Relaxed point defects in Pt3P5Sb (P3)

Each is one defect in a periodic cell, named by the atoms that it adds and removes. Nearby atoms may have rearranged, and its site needn't be the most stable one. Unless it was free, the lattice is the bulk crystal's, which may come from another functional.

One interstitial Pt atom (P60Pt37Sb12, charge -4), loosely relaxed in r2SCAN:
109
Lattice="8.2884 0 -10.1761 -4.1442 7.178 -10.1761 4.1442 7.178 10.1761" pbc="T T T"
P 4.141 7.179 -16.601
Sb 4.15 7.181 -14.115
Pt 4.081 4.718 -13.417
Pt 6.309 8.362 -13.407
Pt 2.05 8.459 -13.399
P 6.211 4.895 -12.211
P 1.172 6.567 -12.174
P 5.08 10.101 -12.202
P 6.266 6.971 -11.465
P 7.395 1.898 -11.431
P 2.938 5.466 -11.449
P -2.07 7.018 -11.422
P 3.279 9.059 -11.445
P 7.051 12.683 -11.376
Pt 8.271 0.021 -10.155
Pt 2.062 3.617 -10.17
Pt 6.236 3.587 -10.174
Pt 4.2 7.129 -10.238
Pt 0.001 7.168 -10.17
Pt 6.244 10.769 -10.205
P 0.002 4.801 -9.6
P 8.3 4.758 -9.61
P 4.153 11.946 -9.619
P 5.472 8.802 -9.104
P 5.083 5.311 -8.92
P 2.094 7.296 -8.931
P 2.137 9.424 -8.262
P 6.208 2.231 -8.193
P 3.269 4.268 -8.209
P 7.194 7.813 -8.239
P -1.182 7.852 -8.219
P 7.408 11.419 -8.207
P 0.003 4.812 -7.405
P 8.306 4.775 -7.418
P 4.206 11.872 -7.412
Pt 4.318 9.304 -7.28
Pt -0.02 9.526 -7.076
Pt 4.152 2.409 -7.021
Pt 8.298 9.569 -7.019
Pt 8.216 2.381 -6.892
Pt 2.141 5.917 -6.899
Pt 6.265 6.018 -6.902
Pt -2.048 6.066 -6.897
Pt 6.275 13.085 -6.899
P 4.181 7.129 -6.462
Pt 2.523 10.751 -6.278
Sb 5.052 0.524 -5.463
Sb 2.075 2.503 -5.486
Sb 5.264 4.144 -5.462
Sb 9.231 7.728 -5.475
Sb 0.995 7.788 -5.477
Sb 6.143 9.62 -5.499
Sb -2.066 9.712 -5.457
Sb 9.394 11.318 -5.482
Sb 0.429 11.699 -5.548
P -1.048 2.99 -4.655
P -0.992 6.583 -4.654
P 7.247 2.993 -4.63
P 2.064 4.796 -4.637
P 7.259 6.567 -4.628
P 6.184 11.933 -4.633
P 3.06 13.744 -4.599
P 10.272 4.852 -4.544
P 3.328 10.089 -4.295
Sb 4.138 7.227 -3.95
Pt -0.006 4.764 -3.344
Pt 8.247 4.771 -3.303
Pt 2.145 1.206 -3.222
Pt 4.085 4.739 -3.224
Pt 6.316 8.35 -3.215
Pt 10.308 8.471 -3.214
Pt 4.136 12.03 -3.223
Pt 2.016 8.444 -3.141
Pt -0.056 11.93 -3.077
P 4.144 2.397 -2.696
P 0.009 9.586 -2.687
P 8.274 9.58 -2.687
P 0.913 2.919 -2.021
P 6.182 4.926 -2.011
P 1.141 6.491 -2.024
P 9.42 6.54 -1.99
P 5.084 10.104 -2.004
P 2.067 12.104 -1.997
P 2.939 5.454 -1.27
P 6.22 7.001 -1.25
P 3.272 9.073 -1.238
P 4.151 2.393 -0.534
P 0.03 9.557 -0.531
P 8.286 9.583 -0.525
Pt 2.061 3.595 -0.018
Pt 6.232 3.587 -0.03
Pt 0.039 7.11 -0.004
Pt 4.147 7.182 -0.004
Pt 8.278 7.178 0.005
Pt 2.105 10.779 0.009
P 5.08 5.333 1.243
P 2.095 7.314 1.248
P 1.155 1.732 1.273
P 10.351 7.313 1.282
P 5.302 8.93 1.269
P 0.914 12.5 1.271
P 3.263 4.255 1.913
P 7.129 7.896 1.964
P 2.067 9.411 1.971
Pt 2.11 5.959 3.214
Pt 6.211 6.187 3.217
Pt 4.053 9.579 3.283
P 4.112 7.207 3.755
Sb 4.122 7.211 6.283

One interstitial Pt atom (P60Pt37Sb12, charge +1, atomic moments summing to 0.7 μB), loosely relaxed in r2SCAN:
109
Lattice="8.2884 0 -10.1761 -4.1442 7.178 -10.1761 4.1442 7.178 10.1761" pbc="T T T"
P 4.141 7.173 -16.611
Sb 4.141 7.172 -14.121
Pt 4.099 4.713 -13.405
Pt 6.294 8.351 -13.419
Pt 2.046 8.464 -13.412
P 6.209 4.898 -12.207
P 5.067 10.093 -12.224
P 1.199 6.587 -12.13
P 6.235 6.985 -11.459
P 3.261 9.067 -11.46
P 7.384 1.888 -11.449
P 2.964 5.453 -11.432
P -2.078 7.035 -11.414
P 7.084 12.647 -11.448
Pt 2.056 3.606 -10.165
Pt 6.226 3.588 -10.183
Pt 8.276 7.13 -10.175
Pt -0.009 7.171 -10.164
Pt 4.16 7.157 -10.214
Pt 6.215 10.776 -10.223
P 4.126 11.968 -9.733
P -0.005 4.789 -9.597
P 8.272 4.767 -9.609
P 5.346 8.863 -9.012
P 5.063 5.319 -8.92
P 2.079 7.29 -8.932
P 2.062 9.39 -8.28
P 6.193 2.229 -8.219
P 3.257 4.265 -8.212
P -1.196 7.849 -8.219
P 7.123 7.846 -8.226
P 7.41 11.431 -8.242
P 4.265 11.955 -7.572
P -0.003 4.795 -7.398
P 8.279 4.776 -7.411
Pt -0.021 9.541 -7.062
Pt 4.128 9.504 -7.141
Pt 4.138 2.392 -7.043
Pt 8.278 9.572 -7.042
Pt 6.293 13.111 -6.959
Pt 8.193 2.371 -6.91
Pt 2.129 5.927 -6.902
Pt -2.054 6.059 -6.901
Pt 6.231 6.05 -6.912
P 4.139 7.195 -6.461
Sb 0.855 11.409 -5.583
Sb 5.105 0.552 -5.507
Sb 2.072 2.489 -5.498
Sb 5.25 4.134 -5.491
Sb 9.212 7.734 -5.492
Sb 0.957 7.754 -5.47
Sb -2.091 9.648 -5.498
Sb 6.185 9.667 -5.518
Sb 9.393 11.312 -5.49
Pt 3.321 11.447 -5.529
P -1.057 2.984 -4.656
P 7.241 2.992 -4.657
P 7.246 6.564 -4.658
P 2.047 4.778 -4.648
P 10.336 4.769 -4.641
P -1.02 6.565 -4.65
P 6.228 11.968 -4.585
P 3.127 13.768 -4.639
Sb 4.131 7.165 -3.96
P 3.424 9.917 -3.993
Pt 8.275 4.782 -3.359
Pt -0.017 4.761 -3.348
Pt 2.138 1.189 -3.231
Pt 4.073 4.708 -3.238
Pt 6.294 8.351 -3.244
Pt 10.311 8.45 -3.237
Pt -0.055 11.901 -3.212
Pt 1.97 8.392 -3.128
Pt 4.218 12.076 -3.113
P 4.132 2.377 -2.706
P -0.03 9.562 -2.676
P 8.275 9.571 -2.702
P 6.192 4.914 -2.054
P 0.903 2.914 -2.028
P 1.112 6.463 -2.005
P 9.435 6.528 -2.042
P 5.062 10.064 -1.985
P 2.059 12.135 -1.959
P 2.925 5.433 -1.272
P 6.211 6.995 -1.281
P 3.24 9.037 -1.188
P 4.129 2.389 -0.541
P 0 9.559 -0.521
P 8.278 9.577 -0.536
Pt 2.037 3.589 -0.01
Pt 6.212 3.587 -0.046
Pt 4.127 7.159 -0.008
Pt 8.269 7.166 -0.038
Pt 12.419 7.186 -0.007
Pt 2.083 10.774 0.016
P 5.036 5.309 1.216
P 10.353 7.317 1.235
P 1.13 1.726 1.265
P 2.062 7.294 1.262
P 5.277 8.922 1.257
P 0.921 12.504 1.262
P 3.237 4.246 1.931
P 7.104 7.885 1.925
P 2.053 9.399 1.97
Pt 6.134 6.157 3.179
Pt 2.114 5.92 3.267
Pt 4.047 9.561 3.276
P 4.096 7.206 3.744
Sb 4.131 7.189 6.243

One interstitial Pt atom (P60Pt37Sb12, charge +3, atomic moments summing to 0.7 μB), loosely relaxed in r2SCAN:
109
Lattice="8.2884 0 -10.1761 -4.1442 7.178 -10.1761 4.1442 7.178 10.1761" pbc="T T T"
P 4.14 7.183 -16.613
Sb 4.129 7.186 -14.128
Pt 4.079 4.723 -13.407
Pt 6.301 8.359 -13.433
Pt 2.021 8.467 -13.425
P 5.089 10.127 -12.265
P 6.205 4.877 -12.207
P 1.132 6.548 -12.197
P 2.909 5.436 -11.467
P 6.267 6.98 -11.496
P 3.273 9.068 -11.499
P 7.091 12.684 -11.45
P 7.394 1.897 -11.434
P -2.085 7.023 -11.434
Pt 4.139 7.075 -10.253
Pt 6.327 10.793 -10.268
Pt 8.278 0.014 -10.176
Pt 2.042 3.614 -10.166
Pt 6.228 3.588 -10.172
Pt -0.032 7.154 -10.181
P -0.014 4.791 -9.598
P 8.29 4.764 -9.607
P 4.139 12.018 -9.52
P 5.909 8.559 -9.406
Pt 4.09 9.679 -9.159
P 5.05 5.292 -8.903
P 2.025 7.236 -8.919
P 1.96 9.331 -8.261
P 6.191 2.237 -8.204
P 3.24 4.259 -8.2
P -1.193 7.87 -8.211
P 7.42 11.454 -8.228
P 7.324 7.745 -8.117
P -0.007 4.795 -7.396
P 8.282 4.781 -7.402
P 4.127 12.047 -7.299
Pt 4.13 2.401 -7.028
Pt -0.031 9.583 -7.007
Pt 8.273 9.585 -7.025
Pt 8.196 2.383 -6.902
Pt 2.115 5.929 -6.89
Pt -2.051 6.068 -6.902
Pt 6.234 6.062 -6.887
Pt 6.274 13.118 -6.89
Pt 3.932 9.67 -6.596
P 4.113 7.237 -6.398
Sb 5.067 0.564 -5.486
Sb 2.064 2.501 -5.482
Sb 5.237 4.151 -5.477
Sb 0.933 7.738 -5.463
Sb 9.225 7.74 -5.455
Sb -2.096 9.687 -5.474
Sb 1.108 11.333 -5.463
Sb 9.401 11.331 -5.476
Sb 6.214 9.699 -5.434
P -1.052 2.993 -4.638
P 7.232 3.006 -4.649
P 2.049 4.79 -4.638
P 10.342 4.8 -4.633
P -1.036 6.563 -4.646
P 7.245 6.582 -4.624
P 6.192 11.993 -4.615
P 3.1 13.766 -4.617
P 3.059 10.21 -4.486
Sb 4.135 7.18 -3.918
Pt -0.012 4.782 -3.34
Pt 8.274 4.799 -3.341
Pt 4.125 11.991 -3.303
Pt 2.136 1.19 -3.229
Pt 4.075 4.73 -3.23
Pt 6.282 8.376 -3.212
Pt 2.036 8.458 -3.196
Pt 10.315 8.465 -3.216
Pt -0.069 11.917 -3.22
P 4.123 2.402 -2.71
P -0.006 9.578 -2.718
P 8.276 9.575 -2.681
P 0.913 2.921 -2.02
P 6.174 4.95 -2.027
P 1.169 6.506 -2.039
P 9.42 6.548 -2.012
P 5.061 10.115 -2.001
P 2.051 12.117 -2
P 2.947 5.45 -1.262
P 6.209 7.026 -1.255
P 3.259 9.078 -1.245
P 4.084 2.39 -0.552
P 0.094 9.561 -0.577
P 8.274 9.595 -0.521
Pt 2.04 3.599 0.002
Pt 6.086 3.652 -0.045
Pt 0.079 7.109 -0.015
Pt 4.134 7.194 0.007
Pt 8.264 7.189 0.009
Pt 2.102 10.787 0.006
P 1.132 1.736 1.27
P 5.019 5.35 1.274
P 2.094 7.306 1.282
P 10.359 7.321 1.273
P 5.273 8.929 1.279
P 0.93 12.519 1.268
P 3.227 4.27 1.975
P 7.091 7.885 1.973
P 2.058 9.421 1.974
Pt 2.112 5.933 3.286
Pt 6.215 6.086 3.295
Pt 4.045 9.565 3.286
P 4.12 7.192 3.758
Sb 4.13 7.193 6.244

One interstitial Pt atom (P60Pt37Sb12, charge -1, atomic moments summing to 0.7 μB), loosely relaxed in r2SCAN:
109
Lattice="8.2884 0 -10.1761 -4.1442 7.178 -10.1761 4.1442 7.178 10.1761" pbc="T T T"
P 4.218 7.218 -16.592
Sb 4.153 7.176 -14.109
Pt 4.102 4.711 -13.403
Pt 6.309 8.35 -13.437
Pt 2.043 8.452 -13.401
P 5.08 10.076 -12.265
P 6.221 4.915 -12.199
P 1.16 6.528 -12.192
P 2.951 5.451 -11.451
P 6.238 7.001 -11.453
P 3.268 9.062 -11.457
P 7.127 12.678 -11.494
P 7.4 1.905 -11.446
P -2.06 7.008 -11.445
Pt 6.324 10.75 -10.404
Pt 2.065 3.605 -10.184
Pt 6.24 3.599 -10.179
Pt -0.01 7.15 -10.184
Pt 4.143 7.17 -10.195
P 4.132 11.978 -9.915
P 0.004 4.775 -9.619
P 8.29 4.779 -9.61
P 5.067 5.316 -8.923
P 2.063 7.277 -8.921
P 5.293 8.889 -8.923
P 6.216 2.24 -8.211
P 3.263 4.239 -8.219
P -1.165 7.866 -8.223
P 7.12 7.854 -8.22
P 2.065 9.362 -8.204
P 7.486 11.441 -8.237
Pt 5.154 11.194 -8.109
P 0.006 4.779 -7.426
P 8.298 4.785 -7.419
Pt 4.142 2.378 -7.033
Pt 0.007 9.56 -7.043
Pt 8.305 9.565 -7.042
Pt 8.233 2.387 -6.906
Pt 2.128 5.869 -6.897
Pt 6.243 6.019 -6.906
Pt -2.013 6.066 -6.908
Pt 6.409 13.223 -6.851
Pt 3.969 9.294 -6.772
P 3.992 12.122 -6.539
P 4.136 7.042 -6.393
Sb 5.074 0.561 -5.459
Sb 2.068 2.482 -5.493
Sb 5.266 4.111 -5.476
Sb 0.968 7.718 -5.498
Sb 9.222 7.731 -5.482
Sb -2.046 9.678 -5.494
Sb 6.212 9.651 -5.479
Sb 1.107 11.309 -5.483
Sb 9.408 11.326 -5.491
P 7.262 2.978 -4.657
P 10.359 4.79 -4.654
P 7.252 6.567 -4.65
P -1.041 3.003 -4.649
P 2.063 4.762 -4.634
P -1.007 6.566 -4.647
P 3.1 10.159 -4.63
P 6.239 11.969 -4.611
P 3.081 13.788 -4.567
Sb 4.155 7.152 -3.916
Pt 8.292 4.776 -3.373
Pt 0.006 4.784 -3.339
Pt -0.045 11.913 -3.255
Pt 4.144 11.96 -3.3
Pt 2.142 1.203 -3.217
Pt 4.093 4.7 -3.223
Pt 2.049 8.439 -3.234
Pt 6.31 8.351 -3.226
Pt 10.325 8.463 -3.237
P 4.137 2.38 -2.681
P 0.022 9.561 -2.73
P 8.287 9.569 -2.691
P 0.922 2.933 -2.013
P 6.207 4.906 -2.043
P 1.161 6.514 -2.02
P 9.455 6.537 -2.045
P 5.082 10.09 -2.025
P 2.064 12.094 -2.03
P 2.95 5.449 -1.265
P 6.225 6.995 -1.271
P 3.268 9.057 -1.278
P 0.048 9.549 -0.571
P 4.14 2.382 -0.515
P 8.297 9.582 -0.527
Pt 0.009 0.016 -0.015
Pt 2.062 3.608 0.004
Pt 6.225 3.576 -0.042
Pt 0.003 7.15 -0.011
Pt 4.153 7.169 -0.003
Pt 8.284 7.175 -0.03
Pt 2.113 10.763 -0.025
P 0.977 12.522 1.232
P 1.157 1.738 1.262
P 5.08 5.316 1.27
P 2.078 7.302 1.252
P 10.386 7.33 1.272
P 5.295 8.914 1.261
P 2.064 9.404 1.949
P 3.267 4.263 1.963
P 7.107 7.851 1.952
Pt 2.113 5.931 3.266
Pt 6.15 6.122 3.296
Pt 4.042 9.568 3.269
P 4.082 7.213 3.739
Sb 4.138 7.199 6.225

One interstitial Pt atom (P60Pt37Sb12, charge -3, atomic moments summing to 0.7 μB), loosely relaxed in r2SCAN:
109
Lattice="8.2884 0 -10.1761 -4.1442 7.178 -10.1761 4.1442 7.178 10.1761" pbc="T T T"
P 4.142 7.178 -16.6
Sb 4.153 7.179 -14.114
Pt 4.082 4.718 -13.413
Pt 6.309 8.361 -13.405
Pt 2.051 8.454 -13.4
P 6.211 4.897 -12.21
P 1.169 6.559 -12.177
P 5.078 10.096 -12.196
P 6.262 6.974 -11.461
P 7.396 1.897 -11.431
P 2.943 5.462 -11.449
P -2.066 7.02 -11.421
P 3.276 9.056 -11.445
P 7.052 12.674 -11.371
Pt 8.271 0.018 -10.155
Pt 2.064 3.617 -10.17
Pt 6.238 3.587 -10.175
Pt 4.192 7.133 -10.225
Pt 0.001 7.164 -10.173
Pt 2.092 10.761 -10.205
Pt 6.231 10.766 -10.189
P 0.002 4.798 -9.602
P 8.301 4.761 -9.613
P 4.151 11.947 -9.615
P 5.451 8.805 -9.069
P 5.086 5.307 -8.918
P 2.094 7.287 -8.931
P 2.13 9.409 -8.267
P 6.209 2.232 -8.193
P 3.271 4.264 -8.209
P 7.192 7.812 -8.231
P -1.184 7.85 -8.22
P 7.407 11.42 -8.201
P 0.004 4.814 -7.406
P 8.313 4.77 -7.418
P 4.191 11.913 -7.407
Pt 4.318 9.292 -7.212
Pt -0.025 9.525 -7.078
Pt 4.154 2.409 -7.02
Pt 8.304 9.564 -7.019
Pt 8.216 2.378 -6.891
Pt 2.143 5.915 -6.898
Pt 6.274 6.013 -6.902
Pt -2.049 6.064 -6.898
Pt 6.273 13.092 -6.893
P 4.188 7.099 -6.462
Pt 2.476 10.77 -6.328
Sb 0.402 11.724 -5.556
Sb 5.054 0.53 -5.462
Sb 2.078 2.504 -5.484
Sb 5.271 4.136 -5.459
Sb 9.239 7.72 -5.474
Sb 0.982 7.779 -5.481
Sb 6.177 9.637 -5.489
Sb -2.068 9.71 -5.454
Sb 9.4 11.315 -5.479
P -0.998 6.581 -4.651
P -1.043 2.99 -4.649
P 7.25 2.985 -4.626
P 2.064 4.795 -4.636
P 7.264 6.56 -4.625
P 6.193 11.942 -4.627
P 3.064 13.747 -4.602
P 10.266 4.853 -4.529
P 3.276 10.114 -4.351
Sb 4.145 7.218 -3.955
Pt -0.004 4.77 -3.344
Pt 8.245 4.765 -3.298
Pt 2.148 1.206 -3.221
Pt 4.085 4.737 -3.226
Pt 2.026 8.446 -3.164
Pt 6.314 8.353 -3.221
Pt 10.312 8.469 -3.213
Pt 4.151 12.012 -3.244
Pt -0.053 11.923 -3.076
P 4.146 2.396 -2.697
P 0.011 9.583 -2.686
P 8.277 9.575 -2.686
P 0.915 2.921 -2.022
P 6.182 4.926 -2.007
P 1.146 6.502 -2.029
P 9.423 6.536 -1.987
P 5.087 10.101 -2.004
P 2.069 12.111 -1.998
P 2.941 5.456 -1.274
P 6.222 7.003 -1.253
P 3.273 9.073 -1.243
P 4.153 2.392 -0.535
P 0.028 9.557 -0.528
P 8.289 9.581 -0.525
Pt 2.062 3.597 -0.022
Pt 0.036 7.12 -0.008
Pt 4.146 7.182 -0.008
Pt 8.278 7.177 0.005
Pt 2.104 10.78 0.005
P 5.077 5.334 1.24
P 2.093 7.317 1.246
P 1.155 1.731 1.272
P 10.353 7.313 1.283
P 5.3 8.935 1.264
P 0.914 12.499 1.271
P 3.263 4.251 1.907
P 7.127 7.908 1.958
P 2.07 9.414 1.97
Pt 2.118 5.957 3.209
Pt 6.215 6.197 3.211
Pt 4.059 9.586 3.28
P 4.116 7.219 3.753
Sb 4.126 7.208 6.287

One interstitial Sb atom (P60Pt36Sb13, charge +1), loosely relaxed in r2SCAN:
109
Lattice="8.2884 0 -10.1761 -4.1442 7.178 -10.1761 4.1442 7.178 10.1761" pbc="T T T"
P 4.13 7.197 -16.628
Sb 4.12 7.214 -14.145
Pt 2.026 8.519 -13.467
Pt 4.05 4.749 -13.447
Pt 6.275 8.383 -13.425
P 1.094 6.579 -12.263
P 6.189 4.936 -12.238
P 5.086 10.117 -12.213
P 7.404 1.948 -11.452
P 2.837 5.45 -11.542
P 6.198 7.007 -11.482
P -2.083 7.051 -11.48
P 3.24 9.1 -11.5
P 7.124 12.708 -11.471
Pt 4.008 7.125 -10.297
Pt 6.216 3.621 -10.197
Pt -0.044 7.203 -10.226
Pt 6.246 10.887 -10.242
P -0.059 4.82 -9.657
P 8.322 4.792 -9.67
P 4.149 12.005 -9.631
P 4.788 5.258 -9.123
P 1.988 7.337 -8.968
Sb 5.247 8.927 -8.926
P 3.098 4.227 -8.252
P 7.352 7.875 -8.252
P 6.213 2.26 -8.227
P -1.19 7.898 -8.248
P 2.011 9.457 -8.243
P 7.414 11.497 -8.246
P 8.533 4.663 -7.502
P -0.075 4.806 -7.458
P 4.134 12.017 -7.417
Pt 4.128 2.415 -7.069
P 5.215 6.025 -7.141
Pt -0.025 9.611 -7.062
Pt 8.254 2.367 -6.955
Pt 8.333 9.653 -7.048
Pt 1.966 5.953 -6.926
Pt -2.068 6.095 -6.937
Pt 6.268 13.127 -6.931
Pt 3.941 9.654 -6.818
Pt 7.259 6.306 -6.582
P 3.756 7.359 -6.4
Sb 5.086 0.586 -5.527
Sb 2.062 2.532 -5.517
Sb 5.208 4.146 -5.491
Sb 0.858 7.786 -5.483
Sb 9.3 7.792 -5.485
Sb -2.072 9.716 -5.486
Sb 6.217 9.676 -5.511
Sb 1.087 11.37 -5.512
Sb 9.403 11.377 -5.492
P -1.048 3.029 -4.668
P 7.281 3.063 -4.675
P 2.02 4.823 -4.668
P -1.076 6.59 -4.651
P 6.175 11.981 -4.675
P 3.103 13.802 -4.677
P 10.364 4.834 -4.63
P 3.044 10.237 -4.614
P 7.35 6.648 -4.343
Sb 4.152 7.231 -3.928
Pt -0.012 4.814 -3.372
Pt 4.096 12.014 -3.373
Pt 2.144 1.231 -3.269
Pt 4.086 4.775 -3.263
Pt 8.336 4.83 -3.269
Pt 2.013 8.489 -3.256
Pt -0.063 11.951 -3.259
Pt 6.295 8.431 -3.193
Pt 10.339 8.509 -3.215
P 4.133 2.441 -2.74
P -0.027 9.611 -2.729
P 8.276 9.623 -2.699
P 0.927 2.964 -2.057
P 1.148 6.551 -2.076
P 5.017 10.151 -2.06
P 2.037 12.141 -2.053
P 6.215 4.957 -2.02
P 9.469 6.576 -1.995
P 2.943 5.497 -1.311
P 6.218 7.047 -1.254
P 3.226 9.109 -1.296
P 4.149 2.43 -0.575
P -0.003 9.614 -0.573
P 8.255 9.603 -0.543
Pt 2.08 3.633 -0.066
Pt 0.021 7.176 -0.069
Pt 6.108 10.799 -0.05
Pt -0.002 0.056 -0.036
Pt 6.235 3.625 -0.034
Pt 4.136 7.213 -0.041
Pt 8.276 7.202 -0.01
Pt 2.064 10.811 -0.042
P 1.159 1.764 1.221
P 5.087 5.362 1.227
P 2.092 7.333 1.219
P 10.36 7.344 1.243
P 5.262 8.934 1.236
P 0.92 12.555 1.23
P 3.294 4.287 1.905
P 7.092 7.902 1.933
P 2.067 9.444 1.927
Pt 2.214 5.935 3.218
Pt 6.242 6.108 3.249
Pt 4.053 9.59 3.241
P 4.168 7.227 3.727
Sb 4.143 7.228 6.215

One interstitial Sb atom (P60Pt36Sb13, charge +3), loosely relaxed in r2SCAN:
109
Lattice="8.2884 0 -10.1761 -4.1442 7.178 -10.1761 4.1442 7.178 10.1761" pbc="T T T"
P 4.13 7.158 -16.637
Sb 4.122 7.212 -14.151
Pt 4.045 4.751 -13.461
Pt 6.284 8.382 -13.44
Pt 2.009 8.475 -13.435
P 6.184 4.932 -12.263
P 1.089 6.566 -12.247
P 5.079 10.133 -12.239
P 7.401 1.936 -11.471
P 2.857 5.458 -11.543
P -2.083 7.047 -11.481
P 6.188 7.008 -11.507
P 3.22 9.112 -11.51
P 7.127 12.729 -11.498
Pt 4.018 7.145 -10.32
Pt 6.233 10.944 -10.282
Pt 6.219 3.617 -10.222
Pt 2.003 3.653 -10.208
Pt -0.04 7.196 -10.217
P 8.293 4.783 -9.701
P -0.041 4.823 -9.643
P 4.124 12.04 -9.64
P 4.904 5.312 -9.142
P 2.011 7.344 -8.973
Sb 5.112 9.075 -9.018
P 7.161 7.962 -8.349
P 7.395 11.498 -8.255
P 6.215 2.246 -8.25
P 3.2 4.289 -8.237
P -1.182 7.879 -8.243
P 1.998 9.46 -8.239
P 8.544 4.568 -7.559
P 5.813 6.466 -7.477
P -0.025 4.822 -7.442
P 4.113 12.039 -7.418
Pt 4.147 2.451 -7.07
Pt -0.029 9.605 -7.064
Pt 8.263 2.299 -6.986
Pt 8.247 9.594 -7.046
Pt 2.089 5.966 -6.945
Pt -2.062 6.072 -6.939
Pt 6.256 13.127 -6.934
Pt 3.933 9.672 -6.821
P 3.958 7.323 -6.458
Pt 7.184 5.579 -6.048
Sb 5.07 0.577 -5.521
Sb 2.056 2.538 -5.519
Sb 0.902 7.771 -5.505
Sb 9.22 7.778 -5.509
Sb -2.069 9.68 -5.505
Sb 6.169 9.72 -5.48
Sb 9.384 11.346 -5.516
Sb 1.082 11.367 -5.519
Sb 5.234 4.048 -5.383
P -1.06 3.025 -4.677
P 7.29 2.968 -4.669
P 2.036 4.828 -4.66
P -1.058 6.591 -4.671
P 6.163 12.011 -4.667
P 3.086 13.799 -4.672
P 10.365 4.8 -4.65
P 3.038 10.235 -4.614
P 7.375 6.794 -4.192
Sb 4.154 7.225 -3.94
Pt -0.022 4.815 -3.376
Pt 4.09 12.017 -3.357
Pt 2.132 1.224 -3.273
Pt 8.327 4.837 -3.304
Pt 2.015 8.488 -3.258
Pt -0.068 11.949 -3.269
Pt 4.075 4.766 -3.232
Pt 10.321 8.508 -3.241
Pt 6.258 8.477 -3.147
P 4.114 2.421 -2.716
P -0.023 9.608 -2.738
P 8.271 9.647 -2.689
P 0.921 2.959 -2.065
P 1.138 6.558 -2.065
P 6.19 4.964 -2.018
P 9.461 6.601 -2.006
P 5.002 10.175 -2.022
P 2.032 12.136 -2.05
P 2.931 5.503 -1.287
P 3.216 9.111 -1.281
P 6.188 7.061 -1.227
P 4.134 2.427 -0.558
P -0.014 9.642 -0.582
P 8.26 9.62 -0.539
Pt 2.067 3.633 -0.056
Pt -0.004 0.048 -0.047
Pt 6.22 3.636 -0.031
Pt -0.019 7.155 -0.049
Pt 4.124 7.223 -0.017
Pt 8.26 7.217 -0.013
Pt 2.058 10.81 -0.031
P 1.169 1.728 1.204
P 5.069 5.373 1.24
P 2.066 7.336 1.232
P 10.35 7.336 1.228
P 5.266 8.966 1.246
P 0.918 12.544 1.229
P 3.277 4.285 1.914
P 7.094 7.923 1.946
P 2.035 9.443 1.941
Pt 2.158 5.931 3.224
Pt 4.042 9.597 3.246
Pt 6.222 6.118 3.251
P 4.132 7.228 3.717
Sb 4.125 7.229 6.205

One interstitial Sb atom (P60Pt36Sb13, charge +5), loosely relaxed in r2SCAN:
109
Lattice="8.2884 0 -10.1761 -4.1442 7.178 -10.1761 4.1442 7.178 10.1761" pbc="T T T"
P 4.165 7.201 -16.57
Sb 4.166 7.193 -14.072
Pt 4.091 4.726 -13.359
Pt 6.306 8.361 -13.369
Pt 2.059 8.467 -13.364
P 6.215 4.915 -12.159
P 5.084 10.1 -12.183
P 1.332 6.704 -11.968
P 7.389 1.891 -11.408
P 6.236 7.006 -11.404
P 3.286 9.084 -11.4
P 7.061 12.656 -11.402
P 3.021 5.442 -11.346
P -2.085 7.065 -11.34
Pt 6.239 3.598 -10.15
Pt 2.086 10.765 -10.172
Pt 6.207 10.782 -10.17
Pt 8.265 0.027 -10.134
Pt 2.084 3.581 -10.084
Pt 8.284 7.148 -10.148
Pt 0.002 7.188 -10.084
Pt 4.179 7.177 -10.136
P 4.141 11.958 -9.7
P 8.287 4.777 -9.584
P -0.002 4.781 -9.506
P 5.092 5.326 -8.873
P 5.315 8.909 -8.898
P 2.096 7.3 -8.849
P 6.212 2.245 -8.191
P 3.276 4.278 -8.162
P 7.121 7.846 -8.192
P -1.204 7.866 -8.165
P 2.036 9.405 -8.215
P 7.414 11.416 -8.217
P 4.139 11.983 -7.534
P 8.295 4.785 -7.376
P 0.005 4.788 -7.319
Pt 4.16 2.411 -7.022
Pt 8.302 9.543 -7.029
Pt -0.028 9.57 -7.024
Pt 8.2 2.382 -6.866
Pt 6.251 6.053 -6.867
Pt 4.037 9.501 -6.924
Pt 6.326 13.107 -6.932
Pt 2.142 5.912 -6.846
Pt -2.043 6.071 -6.844
P 4.158 7.141 -6.396
Sb 5.177 0.626 -5.479
Sb 2.084 2.514 -5.472
Sb 0.91 7.715 -5.477
Sb 9.238 7.725 -5.452
Sb 6.247 9.545 -5.481
Sb -2.074 9.665 -5.451
Sb 9.437 11.29 -5.471
Sb 0.99 11.374 -5.483
Sb 5.263 4.142 -5.448
Pt 4.149 11.886 -5.106
P 2.849 9.918 -4.867
P 6.529 11.883 -4.862
P -1.032 2.98 -4.582
P 7.254 2.999 -4.609
P 2.064 4.779 -4.574
P 10.334 4.776 -4.604
P -1.035 6.565 -4.574
P 7.268 6.559 -4.609
Sb 4.143 7.152 -3.899
Pt -0.002 4.777 -3.302
Pt 8.285 4.78 -3.314
Pt 2.15 1.166 -3.186
Pt 4.089 4.709 -3.192
Pt 6.301 8.326 -3.189
Pt 2.037 8.446 -3.183
Pt 10.319 8.454 -3.192
Pt -0.085 11.91 -3.188
P 4.136 2.389 -2.652
Sb 4.146 11.955 -2.653
P -0.011 9.562 -2.647
P 8.29 9.566 -2.649
P 0.92 2.913 -1.984
P 6.205 4.894 -2.009
P 1.151 6.516 -1.979
P 9.426 6.534 -2.005
P 5.139 9.849 -1.798
P 1.821 12.15 -1.802
P 2.945 5.443 -1.234
P 6.219 6.965 -1.225
P 3.207 9.016 -1.169
P 4.137 2.405 -0.485
P -0.012 9.555 -0.481
P 8.306 9.571 -0.483
Pt 2.051 3.6 0.025
Pt 4.122 7.145 0.035
Pt 8.273 7.161 0.006
Pt 2.057 10.758 0.093
P 1.127 1.748 1.306
P 5.047 5.303 1.263
P 2.068 7.278 1.3
P 10.348 7.33 1.273
P 5.278 8.899 1.33
P 0.913 12.519 1.33
P 3.241 4.254 1.981
P 7.122 7.885 1.957
P 2.074 9.377 2.013
Pt 6.204 6.104 3.227
Pt 2.126 5.91 3.305
Pt 4.052 9.55 3.33
P 4.106 7.183 3.776
P 7.177 6.829 5.314
Sb 4.121 7.192 6.275
